Relaxed structures from a DFT study of Ta(HI)(NH) adsorbed on N-terminated ε-TaN(10-11)

They can include metastable forms and reference structures, such as a clean host or a free molecule. Learned potentials proposed many of the starting structures, and made any amorphous part.

A slab (H2IN49Ta49), relaxed in rev-vdW-DF2 with the first 56 atoms held:
101
Lattice="10.7408 0 0 0 10.4199 0 0 0 27.5" pbc="T T F"
N 3.712 1.023 6
N 9.083 3.628 6
N 3.712 6.233 6
N 9.083 8.838 6
Ta 5.541 0 6.553
Ta 0.17 2.605 6.553
Ta 5.541 5.21 6.553
Ta 0.17 7.815 6.553
Ta 2.224 0 6.961
N 7.594 0.559 6.961
Ta 7.594 2.605 6.961
N 2.224 3.164 6.961
Ta 2.224 5.21 6.961
N 7.594 5.769 6.961
Ta 7.594 7.815 6.961
N 2.224 8.374 6.961
Ta 9.648 0 7.369
Ta 4.277 2.605 7.369
Ta 9.648 5.21 7.369
Ta 4.277 7.815 7.369
N 0.735 1.023 7.922
N 6.106 3.628 7.922
N 0.735 6.233 7.922
N 6.106 8.838 7.922
N 5.292 1.023 8.447
N 10.662 3.628 8.447
N 5.292 6.233 8.447
N 10.662 8.838 8.447
Ta 7.12 0 9
Ta 1.75 2.605 9
Ta 7.12 5.21 9
Ta 1.75 7.815 9
Ta 3.803 0 9.408
N 9.174 0.559 9.408
Ta 9.174 2.605 9.408
N 3.803 3.164 9.408
Ta 3.803 5.21 9.408
N 9.174 5.769 9.408
Ta 9.174 7.815 9.408
N 3.803 8.374 9.408
Ta 0.486 0 9.816
Ta 5.857 2.605 9.816
Ta 0.486 5.21 9.816
Ta 5.857 7.815 9.816
N 2.315 1.023 10.369
N 7.685 3.628 10.369
N 2.315 6.233 10.369
N 7.685 8.838 10.369
N 6.872 1.023 10.894
N 1.501 3.628 10.894
N 6.872 6.233 10.894
N 1.501 8.838 10.894
Ta 8.7 0 11.447
Ta 3.33 2.605 11.447
Ta 8.7 5.21 11.447
Ta 3.33 7.815 11.447
N 0.006 5.761 11.848
N 5.392 8.381 11.822
Ta 5.385 0.003 11.864
N 0.019 0.546 11.863
Ta 0.025 2.583 11.85
N 5.386 3.159 11.856
Ta 5.401 5.197 11.871
Ta 0.012 7.806 11.855
Ta 2.072 0.007 12.274
Ta 7.444 2.602 12.268
Ta 2.059 5.2 12.265
Ta 7.446 7.798 12.27
N 3.889 1.034 12.807
N 9.28 3.618 12.789
N 3.882 6.222 12.779
N 9.268 8.844 12.791
N 8.412 0.994 13.346
N 3.035 8.818 13.336
N 3.055 3.623 13.356
N 8.433 6.188 13.373
Ta 4.899 7.839 13.823
Ta 4.978 2.636 13.934
Ta 10.361 5.2 13.919
Ta 10.354 10.409 13.941
Ta 6.858 0.009 14.322
N 1.628 0.584 14.317
Ta 1.501 2.594 14.274
N 7.014 3.191 14.319
Ta 6.891 5.182 14.309
N 1.636 5.771 14.343
Ta 1.496 7.786 14.269
N 6.972 8.381 14.261
Ta 3.746 0.011 14.638
Ta 9.101 2.622 14.591
Ta 3.722 5.28 14.598
Ta 9.104 7.784 14.716
N 5.382 1.041 15.145
N 0.009 3.574 15.162
N 0.026 8.77 15.168
N 5.401 6.283 15.297
Ta 6.277 7.926 16.135
N 8.085 7.087 16.374
H 8.459 6.562 17.169
I 3.882 9.071 17.316
H 4.282 10.022 18.832

A slab (H2IN49Ta49), relaxed in rev-vdW-DF2 with the first 56 atoms held:
101
Lattice="10.7408 0 0 0 10.4199 0 0 0 27.5" pbc="T T F"
N 3.712 1.023 6
N 9.083 3.628 6
N 3.712 6.233 6
N 9.083 8.838 6
Ta 5.541 0 6.553
Ta 0.17 2.605 6.553
Ta 5.541 5.21 6.553
Ta 0.17 7.815 6.553
Ta 2.224 0 6.961
N 7.594 0.559 6.961
Ta 7.594 2.605 6.961
N 2.224 3.164 6.961
Ta 2.224 5.21 6.961
N 7.594 5.769 6.961
Ta 7.594 7.815 6.961
N 2.224 8.374 6.961
Ta 9.648 0 7.369
Ta 4.277 2.605 7.369
Ta 9.648 5.21 7.369
Ta 4.277 7.815 7.369
N 0.735 1.023 7.922
N 6.106 3.628 7.922
N 0.735 6.233 7.922
N 6.106 8.838 7.922
N 5.292 1.023 8.447
N 10.662 3.628 8.447
N 5.292 6.233 8.447
N 10.662 8.838 8.447
Ta 7.12 0 9
Ta 1.75 2.605 9
Ta 7.12 5.21 9
Ta 1.75 7.815 9
Ta 3.803 0 9.408
N 9.174 0.559 9.408
Ta 9.174 2.605 9.408
N 3.803 3.164 9.408
Ta 3.803 5.21 9.408
N 9.174 5.769 9.408
Ta 9.174 7.815 9.408
N 3.803 8.374 9.408
Ta 0.486 0 9.816
Ta 5.857 2.605 9.816
Ta 0.486 5.21 9.816
Ta 5.857 7.815 9.816
N 2.315 1.023 10.369
N 7.685 3.628 10.369
N 2.315 6.233 10.369
N 7.685 8.838 10.369
N 6.872 1.023 10.894
N 1.501 3.628 10.894
N 6.872 6.233 10.894
N 1.501 8.838 10.894
Ta 8.7 0 11.447
Ta 3.33 2.605 11.447
Ta 8.7 5.21 11.447
Ta 3.33 7.815 11.447
Ta 0.015 2.598 11.846
Ta 0.022 7.809 11.85
N 5.393 8.39 11.806
Ta 5.379 0.005 11.863
N 0.017 0.557 11.862
N 5.38 3.156 11.873
Ta 5.397 5.196 11.868
N 0.008 5.768 11.853
Ta 2.076 0.009 12.28
Ta 7.431 2.603 12.268
Ta 2.064 5.204 12.26
Ta 7.457 7.803 12.251
N 3.886 1.028 12.828
N 9.264 3.623 12.789
N 3.906 6.231 12.8
N 9.292 8.838 12.792
N 8.409 1.004 13.337
N 8.399 6.189 13.349
N 3.058 8.794 13.321
N 3.04 3.604 13.37
Ta 5.028 7.838 13.835
Ta 10.355 0.019 13.95
Ta 10.321 5.236 13.922
Ta 4.966 2.59 13.952
N 1.609 0.624 14.294
Ta 1.468 2.615 14.263
N 6.981 3.211 14.319
Ta 6.832 5.225 14.304
N 1.593 5.796 14.285
N 7.039 8.404 14.287
Ta 6.868 10.415 14.272
Ta 1.556 7.815 14.406
Ta 9.079 2.65 14.596
Ta 3.621 5.312 14.636
Ta 9.114 7.848 14.596
Ta 3.708 10.279 14.691
N 5.358 0.933 15.166
N 10.72 3.599 15.162
N 10.718 8.81 15.192
N 5.391 6.339 15.327
N 2.737 8.967 16.083
Ta 4.055 7.458 16.381
H 2.02 9.281 16.752
I 3.494 5.387 18.186
H 4.057 5.744 19.812

A slab (H2IN49Ta49), relaxed in rev-vdW-DF2 with the first 56 atoms held:
101
Lattice="10.7408 0 0 0 10.4199 0 0 0 27.5" pbc="T T F"
N 3.712 1.023 6
N 9.083 3.628 6
N 3.712 6.233 6
N 9.083 8.838 6
Ta 5.541 0 6.553
Ta 0.17 2.605 6.553
Ta 5.541 5.21 6.553
Ta 0.17 7.815 6.553
Ta 2.224 0 6.961
N 7.594 0.559 6.961
Ta 7.594 2.605 6.961
N 2.224 3.164 6.961
Ta 2.224 5.21 6.961
N 7.594 5.769 6.961
Ta 7.594 7.815 6.961
N 2.224 8.374 6.961
Ta 9.648 0 7.369
Ta 4.277 2.605 7.369
Ta 9.648 5.21 7.369
Ta 4.277 7.815 7.369
N 0.735 1.023 7.922
N 6.106 3.628 7.922
N 0.735 6.233 7.922
N 6.106 8.838 7.922
N 5.292 1.023 8.447
N 10.662 3.628 8.447
N 5.292 6.233 8.447
N 10.662 8.838 8.447
Ta 7.12 0 9
Ta 1.75 2.605 9
Ta 7.12 5.21 9
Ta 1.75 7.815 9
Ta 3.803 0 9.408
N 9.174 0.559 9.408
Ta 9.174 2.605 9.408
N 3.803 3.164 9.408
Ta 3.803 5.21 9.408
N 9.174 5.769 9.408
Ta 9.174 7.815 9.408
N 3.803 8.374 9.408
Ta 0.486 0 9.816
Ta 5.857 2.605 9.816
Ta 0.486 5.21 9.816
Ta 5.857 7.815 9.816
N 2.315 1.023 10.369
N 7.685 3.628 10.369
N 2.315 6.233 10.369
N 7.685 8.838 10.369
N 6.872 1.023 10.894
N 1.501 3.628 10.894
N 6.872 6.233 10.894
N 1.501 8.838 10.894
Ta 8.7 0 11.447
Ta 3.33 2.605 11.447
Ta 8.7 5.21 11.447
Ta 3.33 7.815 11.447
N 5.376 8.376 11.842
N 0.02 0.537 11.867
Ta 0.032 2.577 11.851
N 5.388 3.16 11.853
Ta 5.398 5.2 11.863
N 0.011 5.767 11.852
Ta 0.006 7.81 11.86
Ta 5.391 10.414 11.857
Ta 2.079 0.004 12.28
Ta 7.452 2.611 12.263
Ta 2.062 5.205 12.267
Ta 7.429 7.8 12.265
N 3.906 1.019 12.807
N 9.297 3.618 12.786
N 3.886 6.222 12.784
N 9.247 8.838 12.808
N 8.433 1.012 13.318
N 3.053 3.611 13.336
N 8.438 6.202 13.344
N 3.014 8.805 13.373
Ta 4.984 2.632 13.927
Ta 10.357 5.196 13.928
Ta 4.891 7.801 13.868
Ta 10.352 10.402 13.945
Ta 6.908 0.053 14.275
N 1.649 0.58 14.338
Ta 1.519 2.592 14.274
N 7.044 3.194 14.324
Ta 6.909 5.199 14.293
N 1.633 5.769 14.338
Ta 1.447 7.781 14.271
N 6.912 8.425 14.271
Ta 9.112 2.634 14.596
Ta 3.74 5.23 14.594
Ta 3.742 0.033 14.659
Ta 9.011 7.791 14.693
N 5.428 1.04 15.126
N 0.021 3.565 15.166
N 10.717 8.756 15.173
N 5.393 6.206 15.36
N 4.701 8.849 15.785
Ta 6.5 7.677 16.158
H 3.967 8.351 16.324
I 8.326 7.92 18.159
H 7.662 7.68 19.808

A slab (H2IN49Ta49), relaxed in rev-vdW-DF2 with the first 56 atoms held:
101
Lattice="10.7408 0 0 0 10.4199 0 0 0 27.5" pbc="T T F"
N 3.712 1.023 6
N 9.083 3.628 6
N 3.712 6.233 6
N 9.083 8.838 6
Ta 5.541 0 6.553
Ta 0.17 2.605 6.553
Ta 5.541 5.21 6.553
Ta 0.17 7.815 6.553
Ta 2.224 0 6.961
N 7.594 0.559 6.961
Ta 7.594 2.605 6.961
N 2.224 3.164 6.961
Ta 2.224 5.21 6.961
N 7.594 5.769 6.961
Ta 7.594 7.815 6.961
N 2.224 8.374 6.961
Ta 9.648 0 7.369
Ta 4.277 2.605 7.369
Ta 9.648 5.21 7.369
Ta 4.277 7.815 7.369
N 0.735 1.023 7.922
N 6.106 3.628 7.922
N 0.735 6.233 7.922
N 6.106 8.838 7.922
N 5.292 1.023 8.447
N 10.662 3.628 8.447
N 5.292 6.233 8.447
N 10.662 8.838 8.447
Ta 7.12 0 9
Ta 1.75 2.605 9
Ta 7.12 5.21 9
Ta 1.75 7.815 9
Ta 3.803 0 9.408
N 9.174 0.559 9.408
Ta 9.174 2.605 9.408
N 3.803 3.164 9.408
Ta 3.803 5.21 9.408
N 9.174 5.769 9.408
Ta 9.174 7.815 9.408
N 3.803 8.374 9.408
Ta 0.486 0 9.816
Ta 5.857 2.605 9.816
Ta 0.486 5.21 9.816
Ta 5.857 7.815 9.816
N 2.315 1.023 10.369
N 7.685 3.628 10.369
N 2.315 6.233 10.369
N 7.685 8.838 10.369
N 6.872 1.023 10.894
N 1.501 3.628 10.894
N 6.872 6.233 10.894
N 1.501 8.838 10.894
Ta 8.7 0 11.447
Ta 3.33 2.605 11.447
Ta 8.7 5.21 11.447
Ta 3.33 7.815 11.447
N 0.02 5.786 11.803
Ta 5.388 10.41 11.847
N 0.012 0.55 11.871
Ta 0.027 2.589 11.863
N 5.381 3.165 11.855
Ta 5.39 5.207 11.854
Ta 0.009 7.819 11.86
N 5.386 8.369 11.862
Ta 7.438 2.599 12.264
Ta 2.083 5.2 12.254
Ta 7.442 7.822 12.275
Ta 2.063 10.417 12.267
N 3.898 1.018 12.789
N 9.282 3.622 12.81
N 3.917 6.233 12.8
N 9.254 8.843 12.822
N 3.039 3.587 13.345
N 8.425 6.191 13.322
N 3.042 8.818 13.335
N 8.413 1.002 13.372
Ta 10.385 5.223 13.841
Ta 4.958 2.627 13.924
Ta 4.981 7.821 13.951
Ta 10.334 10.4 13.952
Ta 6.85 0.006 14.263
N 1.614 0.593 14.322
Ta 1.489 2.608 14.303
N 6.971 3.199 14.288
N 1.65 5.795 14.271
Ta 1.5 7.806 14.26
N 6.98 8.431 14.293
Ta 6.933 5.209 14.415
Ta 3.713 0.042 14.596
Ta 3.73 5.233 14.615
Ta 9.008 2.715 14.65
Ta 9.06 7.705 14.681
N 5.358 0.985 15.16
N 5.343 6.196 15.201
N 10.729 8.734 15.164
N 0.037 3.673 15.307
N 8.125 6.338 16.077
Ta 9.534 4.93 16.377
H 7.441 6.645 16.785
I 1.537 4.935 17.627
H 1.373 6.079 18.852

A slab (H2IN49Ta49), relaxed in rev-vdW-DF2 with the first 56 atoms held:
101
Lattice="10.7408 0 0 0 10.4199 0 0 0 27.5" pbc="T T F"
N 3.712 1.023 6
N 9.083 3.628 6
N 3.712 6.233 6
N 9.083 8.838 6
Ta 5.541 0 6.553
Ta 0.17 2.605 6.553
Ta 5.541 5.21 6.553
Ta 0.17 7.815 6.553
Ta 2.224 0 6.961
N 7.594 0.559 6.961
Ta 7.594 2.605 6.961
N 2.224 3.164 6.961
Ta 2.224 5.21 6.961
N 7.594 5.769 6.961
Ta 7.594 7.815 6.961
N 2.224 8.374 6.961
Ta 9.648 0 7.369
Ta 4.277 2.605 7.369
Ta 9.648 5.21 7.369
Ta 4.277 7.815 7.369
N 0.735 1.023 7.922
N 6.106 3.628 7.922
N 0.735 6.233 7.922
N 6.106 8.838 7.922
N 5.292 1.023 8.447
N 10.662 3.628 8.447
N 5.292 6.233 8.447
N 10.662 8.838 8.447
Ta 7.12 0 9
Ta 1.75 2.605 9
Ta 7.12 5.21 9
Ta 1.75 7.815 9
Ta 3.803 0 9.408
N 9.174 0.559 9.408
Ta 9.174 2.605 9.408
N 3.803 3.164 9.408
Ta 3.803 5.21 9.408
N 9.174 5.769 9.408
Ta 9.174 7.815 9.408
N 3.803 8.374 9.408
Ta 0.486 0 9.816
Ta 5.857 2.605 9.816
Ta 0.486 5.21 9.816
Ta 5.857 7.815 9.816
N 2.315 1.023 10.369
N 7.685 3.628 10.369
N 2.315 6.233 10.369
N 7.685 8.838 10.369
N 6.872 1.023 10.894
N 1.501 3.628 10.894
N 6.872 6.233 10.894
N 1.501 8.838 10.894
Ta 8.7 0 11.447
Ta 3.33 2.605 11.447
Ta 8.7 5.21 11.447
Ta 3.33 7.815 11.447
N 0.007 0.549 11.844
N 5.392 3.168 11.833
Ta 0.016 2.594 11.851
Ta 5.39 5.204 11.859
N 0.012 5.752 11.861
Ta 0.025 7.79 11.85
N 5.387 8.374 11.858
Ta 5.392 10.418 11.864
Ta 7.455 2.587 12.272
Ta 2.064 5.216 12.269
Ta 7.444 7.814 12.27
Ta 2.059 10.408 12.264
N 3.875 1.017 12.781
N 9.271 3.625 12.797
N 3.9 6.234 12.807
N 9.284 8.825 12.788
N 3.029 3.614 13.341
N 8.4 6.198 13.345
N 3.053 8.826 13.348
N 8.432 0.978 13.367
Ta 4.887 2.631 13.848
Ta 10.355 5.185 13.94
Ta 4.98 7.85 13.937
Ta 10.361 10.399 13.914
Ta 6.873 0 14.289
N 1.622 0.553 14.339
Ta 1.484 2.575 14.258
N 6.96 3.167 14.276
Ta 6.852 5.224 14.304
N 1.635 5.794 14.32
Ta 1.507 7.806 14.272
N 7.026 8.412 14.329
Ta 3.708 0.07 14.595
Ta 3.733 5.253 14.612
Ta 9.099 7.835 14.595
Ta 9.067 2.562 14.747
N 0.045 3.568 15.152
N 5.375 6.243 15.154
N 0.008 8.775 15.162
N 5.372 1.064 15.299
Ta 6.517 2.517 16.161
N 8.434 2.563 16.685
H 8.878 3.111 17.432
I 5.03 3.198 18.471
H 5.293 2.299 19.912
